Relaxed structures from a DFT study of the gas-phase addition RuO4 + H2 → RuH(O)3(OH)

They can include metastable forms and fragments. Learned potentials proposed many of the starting structures.

A free molecule (2 H, 4 O and 1 Ru atoms, singlet), relaxed in ωB97X-D3(BJ):
7
pbc="F F F"
Ru -0.284 -0.375 -0.162
H 0.074 0.603 -1.38
O 0.801 1.136 0.239
H 0.955 1.03 1.201
O -0.036 -0.591 1.512
O 0.385 -1.65 -0.97
O -1.896 -0.154 -0.439
